Relaxed surfaces of Ba8Sn3Sb4O24 (Cmmm)

Miller indices refer to the conventional cell with roughly a = 11.7 Å, b = 16.5 Å, c = 5.8 Å. A slab's termination, or an adsorbate's site, needn't be the most stable one. Unless it was free, the lattice is the bulk crystal's, which may come from another functional.

A (110) slab (16 Ba, 48 O, 8 Sb and 6 Sn atoms), relaxed in r2SCAN with the first 39 atoms held:
78
Lattice="5.8159 0 0 0 10.1295 0 0 0 33.8311" pbc="T T F"
Sn 0 3.368 12.672
Sn 2.908 8.432 12.672
O 2.908 0.018 13.829
O 1.497 2.552 13.828
O 4.319 2.552 13.828
O 1.441 7.526 13.843
O 4.375 7.526 13.843
O 0 5.075 13.877
Ba 2.908 5.092 13.889
Ba 0 10.069 14.12
Sb 2.908 1.713 15.017
Sb 0 6.7 15.024
O 1.534 0.951 16.096
O 4.282 0.951 16.096
O 0 8.248 16.116
O 2.908 3.4 16.216
O 1.441 5.865 16.197
O 4.375 5.865 16.197
Ba 0 3.152 16.387
Ba 2.908 8.621 16.38
Sn 2.908 5.065 17.444
Ba 2.908 1.508 18.508
Ba 0 6.978 18.501
O 1.441 4.265 18.691
O 4.375 4.265 18.691
O 2.908 6.73 18.672
O 0 1.881 18.772
O 1.534 9.178 18.792
O 4.282 9.178 18.792
Sb 0 3.429 19.864
Sb 2.908 8.417 19.871
Ba 0 0.06 20.768
O 1.441 2.603 21.045
O 4.375 2.603 21.045
Ba 2.908 5.038 20.999
O 0 5.054 21.011
O 1.497 7.577 21.06
O 4.319 7.577 21.06
O 2.908 10.112 21.059
Sn 2.908 1.665 8
Ba 2.908 8.176 9.044
Ba 0 3.669 9.078
O 1.44 0.909 9.21
O 4.375 0.909 9.21
O 2.908 3.344 9.203
O 0 8.561 9.218
O 1.496 5.828 9.26
O 4.32 5.828 9.26
Sb 0 0.013 10.259
Sb 2.908 5.04 10.275
Ba 0 6.814 11.285
Ba 2.908 1.642 11.492
O 0 1.656 11.468
O 1.478 4.194 11.488
O 4.338 4.194 11.488
O 2.908 6.729 11.49
O 1.457 9.311 11.466
O 4.359 9.311 11.466
Sn 2.908 1.697 22.212
Sn 0 6.766 22.227
O 1.439 0.856 23.391
O 4.377 0.856 23.391
O 2.908 3.393 23.415
O 1.462 5.887 23.387
O 4.354 5.887 23.387
O 0 8.46 23.39
Ba 0 3.377 23.593
Ba 2.908 8.458 23.564
Sb 0 0.014 24.586
Sb 2.908 5.073 24.627
O 2.908 6.715 25.647
O 0 1.627 25.663
O 1.5 4.267 25.678
O 4.316 4.267 25.678
O 1.401 9.33 25.65
O 4.415 9.33 25.65
Ba 2.908 1.691 25.899
Ba 0 6.78 25.903

A (010) slab (16 Ba, 48 O, 8 Sb and 6 Sn atoms), relaxed in r2SCAN with the first 38 atoms held:
78
Lattice="5.8159 0 0 0 11.6813 0 0 0 32.232" pbc="T T F"
O 0 0 12.12
Ba 2.908 0 12.1
O 2.908 2.877 12.141
O 2.908 8.804 12.141
Ba 0 3.16 12.244
Ba 0 8.522 12.244
Ba 2.908 5.841 12.364
Sn 0 0 14.21
O 1.497 1.414 14.21
O 4.319 1.414 14.21
Sb 2.908 2.87 14.21
O 1.534 4.191 14.21
O 4.282 4.191 14.21
O 1.534 7.49 14.21
O 4.282 7.49 14.21
Sb 2.908 8.811 14.21
O 1.497 10.267 14.21
O 4.319 10.267 14.21
Ba 2.908 5.841 16.056
Ba 0 3.16 16.176
Ba 0 8.522 16.176
O 0 0 16.3
Ba 2.908 0 16.32
O 2.908 2.877 16.28
O 2.908 8.804 16.28
O 0 5.841 16.513
Sb 0 0 18.289
O 1.441 1.441 18.283
O 4.375 1.441 18.283
Sn 2.908 2.92 18.348
Sn 2.908 8.761 18.348
O 1.441 10.241 18.283
O 4.375 10.241 18.283
O 1.441 4.4 18.413
O 4.375 4.4 18.413
Sb 0 5.841 18.407
O 1.441 7.281 18.413
O 4.375 7.281 18.413
Ba 0 2.706 8.1
O 2.908 3.085 8.054
O 0 5.841 8.08
Ba 2.908 5.841 8.14
O 2.908 8.596 8.054
Ba 0 8.975 8.1
O 0 0 8.192
Sn 2.908 2.862 10.039
Sb 0 5.841 10.02
Sn 2.908 8.82 10.039
Sb 0 0 10.107
O 1.439 4.394 10.064
O 4.376 4.394 10.064
O 1.439 7.287 10.064
O 4.376 7.287 10.064
O 1.367 1.479 10.209
O 4.449 1.479 10.209
O 1.367 10.202 10.209
O 4.449 10.202 10.209
O 0 5.841 11.932
O 0 0 20.213
O 2.908 2.843 20.432
O 0 5.841 20.372
Ba 2.908 5.841 20.351
O 2.908 8.838 20.432
Ba 2.908 0 20.479
Ba 0 2.654 20.658
Ba 0 9.027 20.658
Sb 2.908 3.035 22.413
O 1.503 4.428 22.417
O 4.313 4.428 22.417
Sn 0 5.841 22.409
O 1.503 7.254 22.417
O 4.313 7.254 22.417
Sb 2.908 8.647 22.413
O 1.582 1.681 22.722
O 4.234 1.681 22.722
O 1.582 10 22.722
O 4.234 10 22.722
Ba 2.908 0 24.087

A (100) slab (16 Ba, 48 O, 8 Sb and 6 Sn atoms), relaxed in r2SCAN with the first 31 atoms held:
78
Lattice="5.8159 0 0 0 16.5521 0 0 0 27.5074" pbc="T T F"
Ba 2.908 1.846 12.326
O 0 2.303 12.326
Sb 0 4.197 12.326
O 0 6.186 12.326
Ba 2.908 6.166 12.326
Sn 0 8.276 12.326
O 0 10.366 12.326
Ba 2.908 10.386 12.326
Sb 0 12.355 12.326
O 0 14.249 12.326
Ba 2.908 14.706 12.326
O 1.497 8.276 13.741
O 4.319 8.276 13.741
O 1.441 4.203 13.767
O 4.375 4.203 13.767
O 1.441 12.349 13.767
O 4.375 12.349 13.767
O 1.534 0 13.976
O 4.282 0 13.976
Ba 0 1.966 15.007
Ba 0 14.586 15.007
Sn 2.908 4.138 15.247
O 2.908 6.206 15.203
Sb 2.908 8.276 15.197
O 2.908 10.346 15.203
Sn 2.908 12.414 15.247
Sb 2.908 0 15.296
O 2.908 2.07 15.29
O 2.908 14.482 15.29
Ba 0 6.31 15.486
Ba 0 10.242 15.486
O 1.309 0 8.019
O 4.469 4.125 8.233
O 1.387 8.276 8.193
O 4.304 8.276 8.209
O 4.469 12.427 8.233
Ba 5.734 6.313 8.949
Ba 5.734 10.239 8.949
Sb 2.634 0 9.319
Ba 5.776 2.107 9.306
Ba 5.776 14.445 9.306
Sb 2.841 8.276 9.402
O 2.71 2.129 9.473
Sn 3.031 4.172 9.525
Sn 3.031 12.38 9.525
O 2.71 14.423 9.473
O 2.819 6.218 9.582
O 2.819 10.334 9.582
O 4.456 0 9.759
O 1.332 4.222 10.779
O 1.332 12.33 10.779
O 4.313 8.276 10.942
O 1.73 0 10.972
O 1.529 8.276 10.99
O 4.258 4.168 11.122
O 4.258 12.384 11.122
O 1.329 4.218 16.559
O 1.564 8.276 16.605
O 4.263 8.276 16.58
O 1.329 12.334 16.559
O 4.328 0 16.669
O 4.256 4.07 16.914
O 4.256 12.482 16.914
O 1.558 0 17.051
Sb 0.184 4.087 18.121
Ba 2.923 6.272 18.123
Ba 2.923 10.281 18.123
Sb 0.184 12.465 18.121
Sn 5.662 0 18.161
O 5.783 2.132 18.194
O 5.783 14.42 18.194
Ba 2.963 2.054 18.34
Ba 2.963 14.498 18.34
O 5.501 5.888 18.431
O 5.501 10.664 18.431
O 1.702 4.095 19.279
O 1.702 12.457 19.279
O 4.269 0 19.491

A (111) slab (24 Ba, 72 O, 12 Sb and 9 Sn atoms), relaxed in r2SCAN with the first 60 atoms held:
117
Lattice="10.1295 0 0 3.394 11.1764 0 0 0 31.9526" pbc="T T F"
Sn 1.697 5.588 12.258
O 4.265 1.814 12.84
Ba 6.546 10.274 12.808
O 9.178 1.949 12.866
Ba 5.038 4.549 12.891
O 10.112 4.6 12.86
O 5.946 7.309 12.861
O 10.92 7.352 12.901
O 11.642 10.043 12.949
Sb 8.417 3.586 13.478
Sb 10.094 9.11 13.517
Ba 3.334 8.338 13.987
O 6.73 2.562 14.102
O 7.577 5.335 14.064
O 2.603 5.351 14.12
O 8.469 8.13 14.114
O 9.259 10.862 14.137
Ba 1.508 2.422 14.187
O 4.345 10.824 14.269
Sn 5.065 1.513 14.741
Sn 6.762 7.101 14.741
O 9.178 3.379 15.213
Ba 8.621 0.604 15.295
O 4.265 3.341 15.345
O 3.4 0.465 15.38
O 5.054 6.072 15.368
O 5.946 8.867 15.418
O 10.92 8.852 15.362
Ba 10.19 5.865 15.494
Sb 3.429 5.093 15.965
Sb 5.107 10.617 16.004
O 1.881 4.16 16.533
O 0.951 1.077 16.615
O 5.865 1.212 16.642
O 2.603 6.851 16.581
O 7.577 6.894 16.621
O 3.412 9.603 16.622
Ba 8.486 9.653 16.591
Ba 6.978 3.929 16.674
Sn 11.826 8.615 17.224
Ba 3.152 2.124 17.774
O 4.265 4.841 17.806
O 9.178 4.975 17.833
O 10.112 7.626 17.826
O 5.946 10.336 17.827
O 8.248 1.893 17.915
Ba 5.038 7.576 17.857
O 10.92 10.378 17.867
Sb 8.417 6.612 18.444
Sb 6.7 0.96 18.483
Ba 10.069 0.188 18.954
O 7.577 8.362 19.03
O 5.865 2.712 19.103
O 6.73 5.588 19.068
O 2.603 8.378 19.086
O 8.469 11.157 19.08
O 0.951 2.674 19.235
Ba 11.637 5.448 19.153
Sn 5.065 4.54 19.707
Sn 6.762 10.128 19.707
O 7.904 0.688 6.463
Sb 7.744 0.948 8.248
O 7.656 2.888 8.742
O 9.392 8.273 9.137
O 6.345 0.112 9.242
O 4.184 7.932 9.247
Ba 4.779 10.473 9.205
O 9.183 0.55 9.41
O 1.97 1.736 9.939
Sn 6.539 4.101 9.856
Sn 8.449 9.741 9.901
Ba 11.807 8.167 10.054
O 4.979 2.986 10.241
Ba 10.156 3.258 10.335
O 6.07 5.917 10.429
O 6.735 8.704 10.407
O 3.978 0.203 10.537
O 10.946 5.765 10.495
Sb 5.035 7.625 10.936
Sb 3.488 2.085 11.001
Ba 8.527 6.717 11.528
O 7.604 3.834 11.559
O 4.352 9.313 11.591
O 3.48 6.564 11.698
Ba 7.122 0.827 11.79
O 2.541 3.614 11.803
O 9.223 9.445 11.752
Ba 8.623 3.531 20.135
O 9.135 6.415 20.22
O 5.054 9.029 20.182
O 2.519 0.718 20.288
O 7.517 0.727 20.294
O 4.219 6.304 20.252
O 3.43 3.53 20.451
Ba 10.192 8.971 20.632
Sb 3.435 8.114 20.932
Sb 1.718 2.436 21.001
O 10.046 1.516 21.442
O 11.997 7.135 21.435
O 12.87 9.919 21.417
O 7.478 9.812 21.535
O 6.036 4.52 21.56
Ba 6.876 7.177 21.599
O 11.078 4.098 21.699
Ba 5.004 1.171 21.805
Sn 8.494 0.373 22.259
O 4.441 7.81 22.58
Ba 3.183 5.235 22.676
O 10.19 10.69 22.656
O 2.414 1.974 22.752
O 7.659 2.405 22.75
Ba 4.98 10.502 22.84
Sb 6.644 3.919 23.29
O 7.953 5.142 23.764
O 9.636 0.504 23.894
Ba 10.126 2.937 23.858
O 5.016 3.559 24.087

A (111) slab (24 Ba, 72 O, 12 Sb and 9 Sn atoms), relaxed in r2SCAN with the first 60 atoms held:
117
Lattice="10.1295 0 0 3.394 11.1764 0 0 0 31.9526" pbc="T T F"
Sn 1.697 5.588 12.258
O 4.265 1.814 12.84
Ba 6.546 10.274 12.808
O 9.178 1.949 12.866
Ba 5.038 4.549 12.891
O 10.112 4.6 12.86
O 5.946 7.309 12.861
O 10.92 7.352 12.901
O 11.642 10.043 12.949
Sb 8.417 3.586 13.478
Sb 10.094 9.11 13.517
Ba 3.334 8.338 13.987
O 6.73 2.562 14.102
O 7.577 5.335 14.064
O 2.603 5.351 14.12
O 8.469 8.13 14.114
O 9.259 10.862 14.137
Ba 1.508 2.422 14.187
O 4.345 10.824 14.269
Sn 5.065 1.513 14.741
Sn 6.762 7.101 14.741
O 9.178 3.379 15.213
Ba 8.621 0.604 15.295
O 4.265 3.341 15.345
O 3.4 0.465 15.38
O 5.054 6.072 15.368
O 5.946 8.867 15.418
O 10.92 8.852 15.362
Ba 10.19 5.865 15.494
Sb 3.429 5.093 15.965
Sb 5.107 10.617 16.004
O 1.881 4.16 16.533
O 0.951 1.077 16.615
O 5.865 1.212 16.642
O 2.603 6.851 16.581
O 7.577 6.894 16.621
O 3.412 9.603 16.622
Ba 8.486 9.653 16.591
Ba 6.978 3.929 16.674
Sn 11.826 8.615 17.224
Ba 3.152 2.124 17.774
O 4.265 4.841 17.806
O 9.178 4.975 17.833
O 10.112 7.626 17.826
O 5.946 10.336 17.827
O 8.248 1.893 17.915
Ba 5.038 7.576 17.857
O 10.92 10.378 17.867
Sb 8.417 6.612 18.444
Sb 6.7 0.96 18.483
Ba 10.069 0.188 18.954
O 7.577 8.362 19.03
O 5.865 2.712 19.103
O 6.73 5.588 19.068
O 2.603 8.378 19.086
O 8.469 11.157 19.08
O 0.951 2.674 19.235
Ba 11.637 5.448 19.153
Sn 5.065 4.54 19.707
Sn 6.762 10.128 19.707
O 7.83 0.72 6.437
Sb 7.705 0.799 8.241
O 7.757 2.651 8.968
O 6.183 0.142 9.187
O 4.198 7.907 9.249
O 9.415 8.273 9.16
Ba 4.809 10.439 9.187
O 9.063 0.098 9.358
Sn 6.576 4.078 9.831
O 1.974 1.753 9.906
Sn 8.438 9.729 9.907
Ba 11.836 8.233 10.088
O 5.011 2.976 10.302
Ba 10.178 3.296 10.341
O 6.742 8.683 10.399
O 10.948 5.759 10.498
O 6.044 5.883 10.506
O 3.932 0.186 10.563
Sb 5.039 7.602 10.939
Sb 3.487 2.08 10.992
Ba 8.531 6.71 11.51
O 7.613 3.851 11.582
O 4.362 9.295 11.591
O 3.469 6.572 11.719
Ba 7.116 0.841 11.759
O 2.533 3.599 11.808
O 9.218 9.46 11.76
Ba 8.62 3.533 20.128
O 9.133 6.416 20.224
O 5.055 9.029 20.191
O 2.517 0.716 20.299
O 7.518 0.728 20.298
O 4.216 6.304 20.261
O 3.432 3.528 20.458
Ba 10.186 8.974 20.619
Sb 3.433 8.116 20.93
Sb 1.719 2.439 21.001
O 10.047 1.519 21.446
O 11.994 7.139 21.439
O 12.869 9.92 21.418
O 7.477 9.812 21.536
O 6.035 4.523 21.563
Ba 6.876 7.177 21.594
O 11.078 4.101 21.698
Ba 5 1.174 21.8
Sn 8.49 0.375 22.255
O 4.434 7.812 22.583
O 7.652 2.4 22.749
Ba 3.186 5.232 22.677
O 10.186 10.689 22.652
O 2.412 1.98 22.755
Ba 4.981 10.507 22.837
Sb 6.644 3.917 23.291
O 7.963 5.13 23.768
O 9.632 0.508 23.891
Ba 10.12 2.946 23.856
O 5.017 3.566 24.092

A (221) slab (24 Ba, 72 O, 12 Sb and 9 Sn atoms), relaxed in r2SCAN with the first 46 atoms held:
117
Lattice="10.1295 0 0 3.394 15.0461 0 0 0 26.789" pbc="T T F"
Ba 6.546 5.384 11.511
O 3.412 1.513 11.644
Ba 8.486 1.551 11.598
O 10.124 9.081 11.589
O 8.448 12.813 11.625
O 1.513 5.212 11.72
Ba 4.902 8.977 11.716
Ba 3.454 12.658 11.813
O 2.443 10.219 12.368
Sn 1.697 0.779 12.538
O 5.946 2.603 12.54
Sn 8.459 8.302 12.538
O 7.659 10.227 12.505
Sb 6.823 12.085 12.512
O 5.997 13.948 12.513
O 10.971 14.001 12.537
O 0.79 2.656 12.563
Sb 10.094 4.519 12.565
O 9.259 6.377 12.572
O 4.345 6.385 12.709
Ba 3.334 3.946 13.263
O 10.112 0.045 13.433
Ba 1.886 7.627 13.361
O 5.275 11.392 13.356
Ba 5.038 0.007 13.479
O 8.469 3.791 13.451
O 6.794 7.523 13.488
Ba 10.372 11.22 13.566
O 7.577 1.137 14.327
O 7.659 12.455 14.333
O 12.572 12.591 14.314
O 2.603 1.17 14.374
Sn 6.762 3.027 14.383
O 5.946 4.917 14.439
O 10.92 4.884 14.391
Sb 5.107 6.763 14.414
O 9.259 8.645 14.432
Sb 11.811 14.337 14.351
O 4.345 8.509 14.452
Ba 6.546 9.88 15.2
O 5.054 2.263 15.314
O 3.412 6.009 15.333
Ba 8.486 6.047 15.287
O 10.124 13.577 15.278
O 11.642 9.708 15.409
Ba 4.902 13.473 15.405
O 6.644 12.028 7.92
O 1.521 0.737 8.035
O 10.027 4.474 8.091
O 8.448 8.258 8.09
Ba 11.697 12.172 8.087
Ba 4.893 4.464 8.151
Ba 3.309 8.122 8.182
O 2.621 5.648 8.309
O 3.988 13.197 8.726
O 5.835 9.333 8.844
O 4.268 1.953 8.929
O 7.493 5.632 8.85
Sb 6.925 7.605 8.927
O 11.041 9.7 8.861
Sn 5.164 11.375 8.928
O 9.446 13.114 8.895
Sb 0.083 0.071 9.032
Sn 8.493 3.761 8.994
Ba 7.028 14.414 9.05
O 9.309 1.835 9.058
O 5.22 6.801 9.205
Ba 1.8 3.197 9.5
Ba 10.416 6.648 9.542
O 3.412 10.625 9.511
Ba 8.461 10.652 9.475
O 6.767 3.072 9.747
O 11.935 14.324 9.72
O 2.482 8.115 10.564
Sb 5.066 2.214 10.669
O 4.368 4.008 10.708
Sb 11.749 9.848 10.66
O 5.968 11.695 10.748
O 11.078 11.753 10.707
Sn 10.134 13.623 10.674
O 0.821 0.297 10.791
O 5.907 0.45 10.809
O 7.429 7.886 10.793
O 9.178 4.155 10.861
Ba 10.274 2.088 15.43
O 2.546 3.348 16.108
O 10.842 7.122 16.106
O 9.186 10.869 16.128
O 7.591 14.688 16.109
O 12.532 14.751 16.107
Sb 3.387 1.51 16.219
Sn 8.454 12.789 16.212
O 7.582 3.351 16.298
Sn 1.684 5.291 16.28
Sb 10.067 9.017 16.277
O 5.86 7.02 16.351
O 8.344 8.254 16.93
O 1.868 0.64 17.037
O 6.591 12.05 17.03
Ba 3.118 8.319 17.116
Ba 6.785 0.667 17.176
O 10.06 4.372 17.157
Ba 11.576 11.945 17.159
Ba 4.742 4.426 17.333
O 3.905 11.285 17.54
O 4.366 1.807 17.893
O 2.679 5.764 17.905
O 10.934 9.432 17.933
Sb 8.423 3.905 17.958
Sn 6.889 7.54 18.019
O 9.185 13.371 17.972
O 7.4 5.483 18.339
O 5.803 9.309 18.296
Sb 5.551 11.216 18.419
Ba 6.941 14.531 18.866
O 8.185 2.398 18.976
O 5.839 12.263 19.901

A (221) slab (24 Ba, 72 O, 12 Sb and 9 Sn atoms), relaxed in r2SCAN with the first 46 atoms held:
117
Lattice="10.1295 0 0 3.394 15.0461 0 0 0 26.789" pbc="T T F"
Ba 6.546 5.384 11.511
O 3.412 1.513 11.644
Ba 8.486 1.551 11.598
O 10.124 9.081 11.589
O 8.448 12.813 11.625
O 1.513 5.212 11.72
Ba 4.902 8.977 11.716
Ba 3.454 12.658 11.813
O 2.443 10.219 12.368
Sn 1.697 0.779 12.538
O 5.946 2.603 12.54
Sn 8.459 8.302 12.538
O 7.659 10.227 12.505
Sb 6.823 12.085 12.512
O 5.997 13.948 12.513
O 10.971 14.001 12.537
O 0.79 2.656 12.563
Sb 10.094 4.519 12.565
O 9.259 6.377 12.572
O 4.345 6.385 12.709
Ba 3.334 3.946 13.263
O 10.112 0.045 13.433
Ba 1.886 7.627 13.361
O 5.275 11.392 13.356
Ba 5.038 0.007 13.479
O 8.469 3.791 13.451
O 6.794 7.523 13.488
Ba 10.372 11.22 13.566
O 7.577 1.137 14.327
O 7.659 12.455 14.333
O 12.572 12.591 14.314
O 2.603 1.17 14.374
Sn 6.762 3.027 14.383
O 5.946 4.917 14.439
O 10.92 4.884 14.391
Sb 5.107 6.763 14.414
O 9.259 8.645 14.432
Sb 11.811 14.337 14.351
O 4.345 8.509 14.452
Ba 6.546 9.88 15.2
O 5.054 2.263 15.314
O 3.412 6.009 15.333
Ba 8.486 6.047 15.287
O 10.124 13.577 15.278
O 11.642 9.708 15.409
Ba 4.902 13.473 15.405
O 6.643 12.034 7.917
O 1.519 0.738 8.032
O 10.027 4.45 8.084
O 8.455 8.252 8.088
Ba 11.694 12.17 8.087
Ba 4.888 4.472 8.156
Ba 3.31 8.121 8.181
O 2.621 5.665 8.305
O 3.99 13.199 8.721
O 7.485 5.627 8.841
O 5.848 9.341 8.833
O 4.265 1.955 8.932
Sb 6.93 7.606 8.925
O 11.04 9.7 8.861
Sn 5.165 11.374 8.927
O 9.446 13.113 8.897
Sb 0.082 0.069 9.03
Sn 8.487 3.76 8.993
O 9.301 1.83 9.05
Ba 7.03 14.415 9.058
O 5.221 6.818 9.215
Ba 1.798 3.193 9.499
Ba 10.422 6.643 9.544
O 3.414 10.625 9.508
Ba 8.463 10.651 9.481
O 6.764 3.072 9.747
O 11.937 14.32 9.72
O 2.48 8.114 10.564
Sb 5.065 2.214 10.673
O 4.367 4.01 10.707
Sb 11.747 9.847 10.661
O 5.97 11.696 10.744
O 11.078 11.752 10.706
Sn 10.134 13.621 10.677
O 0.825 0.302 10.786
O 5.908 0.45 10.802
O 7.435 7.886 10.789
O 9.182 4.156 10.855
Ba 10.277 2.081 15.436
O 2.556 3.355 16.102
O 10.852 7.124 16.1
O 9.19 10.87 16.127
O 7.605 14.702 16.105
O 12.532 14.75 16.105
Sb 3.393 1.516 16.221
Sn 8.452 12.795 16.213
O 7.602 3.327 16.28
Sn 1.681 5.286 16.276
O 5.877 7.018 16.328
Sb 10.055 9.012 16.277
O 8.35 8.249 16.943
O 1.876 0.646 17.039
O 6.602 12.095 17.018
O 10.084 4.357 17.143
Ba 3.144 8.329 17.088
Ba 6.791 0.67 17.176
Ba 11.564 11.976 17.167
Ba 4.777 4.434 17.319
O 3.896 11.437 17.513
O 4.373 1.82 17.893
Sb 8.448 3.875 17.945
O 2.698 5.78 17.888
O 10.961 9.441 17.916
O 9.192 13.375 17.972
Sn 6.875 7.551 18.058
O 5.759 9.384 18.143
O 7.422 5.432 18.305
Sb 5.535 11.266 18.389
O 8.266 2.335 18.926
Ba 6.95 14.54 18.871
O 5.85 12.277 19.892

A (201) slab (24 Ba, 72 O, 12 Sb and 9 Sn atoms), relaxed in r2SCAN with the first 39 atoms held:
117
Lattice="11.6803 0 0 -0.0475 11.6802 0 0 0 26.3699" pbc="T T F"
Ba 11.628 2.733 12.042
O 8.676 8.711 12.021
Ba 2.686 11.639 12.042
O 5.804 0.056 12.234
Ba 5.863 2.897 12.211
O 2.959 2.971 12.213
O 8.705 2.969 12.188
O 0.032 5.804 12.234
O 5.778 5.802 12.21
Ba 2.874 5.875 12.211
O 2.933 8.717 12.188
Ba 11.493 8.924 12.211
Ba 8.877 11.529 12.211
O 0.061 0.061 12.402
Ba 8.789 6.039 12.38
Ba 6.004 8.814 12.38
O 4.373 4.391 14.209
O 7.274 4.37 14.242
Sb 5.804 5.827 14.237
O 7.148 7.178 14.195
O 4.341 7.291 14.242
Sb 0.037 0.038 14.307
Sb 5.811 0.054 14.272
O 1.468 1.474 14.335
O 4.401 1.458 14.272
O 7.244 1.502 14.267
O 10.248 1.495 14.302
Sn 2.921 2.932 14.272
Sn 8.761 2.932 14.272
O 1.44 4.407 14.272
O 10.277 4.363 14.277
Sb 0.031 5.811 14.272
O 10.369 7.148 14.272
O 1.473 7.25 14.267
Sn 2.897 8.773 14.272
O 1.453 10.254 14.302
O 4.321 10.295 14.277
O 7.105 10.398 14.272
O 10.326 10.368 14.349
O 0.038 0.038 7.582
O 5.767 0.037 8.128
O 0.014 5.767 8.128
O 5.763 5.786 8.12
O 8.632 8.667 8.133
Ba 2.608 0.006 8.248
Ba -0.005 2.608 8.248
Ba 5.828 2.853 8.164
O 2.994 3.006 8.169
O 8.665 3.019 8.181
Ba 2.83 5.84 8.164
Ba 8.818 5.831 8.188
O 2.984 8.677 8.181
Ba 5.795 8.842 8.188
Ba 9.107 0.021 8.28
Ba -0.016 9.107 8.28
Sn 5.835 0.007 10.129
O 1.587 1.594 10.142
Sb 2.943 2.955 10.141
Sn -0.017 5.835 10.129
Sn 5.818 5.842 10.124
O 7.264 7.293 10.098
O 10.172 7.281 10.112
Sb 8.702 8.738 10.097
O 10.071 10.112 10.068
O 7.239 10.202 10.112
O 4.375 1.535 10.189
O 7.264 1.541 10.175
O 10.068 1.597 10.153
Sb 8.712 2.962 10.158
O 1.517 4.381 10.189
O 4.342 4.36 10.198
O 7.287 4.361 10.186
O 10.143 4.394 10.193
O 1.512 7.27 10.175
O 4.331 7.304 10.186
Sb 2.927 8.724 10.158
O 1.556 10.074 10.153
O 4.352 10.16 10.193
O 5.793 5.817 16.175
Ba 11.442 8.687 16.218
Ba 8.64 11.478 16.218
Ba 2.977 0.013 16.306
O 0.12 0.121 16.316
O 5.792 0.083 16.28
O 8.839 2.839 16.315
Ba 0.001 2.977 16.306
O 0.06 5.792 16.28
O 2.803 8.851 16.315
O 2.878 2.89 16.354
Ba 8.638 5.943 16.427
Ba 5.908 8.662 16.427
Ba 5.875 3.161 16.669
Ba 3.137 5.888 16.669
O 8.526 8.561 16.967
O 10.308 4.271 18.247
O 4.229 10.325 18.247
Sn 0.044 0.044 18.319
Sn 5.84 0.019 18.325
O 4.336 1.448 18.332
O 7.399 1.43 18.271
Sb 2.86 2.871 18.342
Sb 8.855 2.856 18.276
O 1.43 4.342 18.332
Sn -0.005 5.84 18.325
O 1.4 7.404 18.271
Sb 2.82 8.867 18.276
O 10.268 10.31 18.278
O 10.249 1.469 18.388
O 7.582 4.204 18.443
O 10.231 7.226 18.373
O 4.173 7.599 18.443
O 1.428 10.255 18.388
O 7.185 10.261 18.373
O 1.487 1.493 18.465
O 4.156 4.173 18.562
Sb 8.918 8.954 18.792
O 8.702 8.737 20.566

A (131) slab (24 Ba, 72 O, 12 Sb and 9 Sn atoms), relaxed in r2SCAN with the first 40 atoms held:
117
Lattice="11.6803 0 0 -2.9454 12.7123 0 0 0 28.0799" pbc="T T F"
Sn 5.84 0 12.147
Ba 8.947 1.83 12.627
O 5.877 2.039 12.577
O -0.061 2.203 12.611
O -1.477 8.3 12.607
O 7.302 8.327 12.634
O 1.456 8.365 12.606
O 4.299 8.359 12.65
Ba 2.756 1.969 12.773
Sb 5.87 4.021 13.053
Sb -0.037 4.051 13.077
O -0.063 6.028 13.524
O 5.871 6.004 13.52
Ba 8.713 6.01 13.595
O 1.451 12.338 13.58
O 4.319 12.354 13.626
Ba 2.948 5.807 13.715
O -1.357 12.267 13.68
O 7.103 12.334 13.727
Sn -0.025 8.022 14.04
Sn 5.815 8.022 14.04
O 4.527 3.71 14.353
O 1.307 3.777 14.4
Ba 8.683 10.237 14.365
O 7.312 3.69 14.454
O 10.18 3.706 14.5
Ba 2.918 10.034 14.485
O 0.013 10.016 14.556
O 5.76 10.04 14.56
Sb -0.012 11.993 15.003
Sb 5.761 12.023 15.027
Ba 0.14 1.363 15.307
O 4.328 7.717 15.445
O 7.332 7.685 15.43
O 2.957 1.128 15.469
O 8.699 1.292 15.503
Ba 5.629 1.502 15.453
O -1.505 7.679 15.474
O 1.428 7.744 15.473
Sn 8.736 3.332 15.933
O 7.308 0.661 7.865
O 4.402 0.962 7.929
Ba 9.085 10.929 8.73
Ba 2.576 11.131 8.743
O 1.204 0.719 8.751
O 7.478 4.883 8.891
O 4.296 4.994 8.889
Ba 5.677 2.946 9.044
O -0.011 11.472 9.119
Sb 3.063 0.701 9.199
O 1.229 4.905 9.158
Sb 8.478 0.787 9.273
O 7.034 12.439 9.498
Ba 0.117 2.703 9.763
O 9.003 2.533 9.862
O -1.503 8.831 9.867
O 7.355 8.946 9.852
O 4.325 9.158 9.938
O 2.874 2.5 10.049
Ba 5.753 6.842 10.044
O 1.538 9.051 9.958
Sn 2.9 4.722 10.244
Sn 8.631 4.681 10.385
Ba 0.112 6.87 10.471
O 7.433 0.209 10.791
O 4.324 0.274 10.789
O 8.726 6.62 10.939
O 2.947 6.714 10.911
Sb 8.75 8.59 11.16
Sb 2.95 8.677 11.214
O 10.281 4.398 11.532
Ba 6.007 10.617 11.529
O 4.505 4.366 11.633
O 8.785 10.497 11.569
Ba -0.088 10.625 11.623
O 1.479 4.369 11.775
O 2.908 10.695 11.768
O 7.398 4.196 11.86
Ba 0.075 5.329 16.326
O 8.757 5.338 16.422
O -1.497 11.668 16.357
O 4.378 11.739 16.409
O 7.198 11.698 16.378
Ba 5.723 5.406 16.484
O 2.826 5.506 16.528
O 1.344 11.636 16.467
Sb 2.868 7.396 16.915
Sb 8.732 7.368 16.857
O 10.423 3.077 17.171
O 8.72 9.319 17.151
O 7.329 2.966 17.418
Ba -0.229 9.371 17.385
O 2.872 9.407 17.4
Sn 2.9 11.332 17.634
Ba 5.959 9.116 17.675
O 4.504 2.455 17.885
Sn 8.646 11.329 17.908
O 7.363 6.932 18.117
O -0.064 0.815 18.164
O -1.503 7.041 18.197
O 4.263 7.12 18.189
O 1.376 7.159 18.247
Ba 2.712 0.57 18.34
Ba 8.834 0.517 18.818
Sb -0.235 2.713 18.838
O 5.938 0.04 18.89
Sb 6.055 2.678 18.904
O -0.152 4.729 19.038
O 7.062 11.014 19.049
O -1.38 11.062 18.966
O 1.643 2.758 19.066
Ba 3.149 4.852 19.114
O 5.779 4.513 19.284
Ba 8.546 4.856 19.361
Sn -0.063 6.68 19.649
O 10.034 2.521 20.035
O 7.208 2.167 20.244
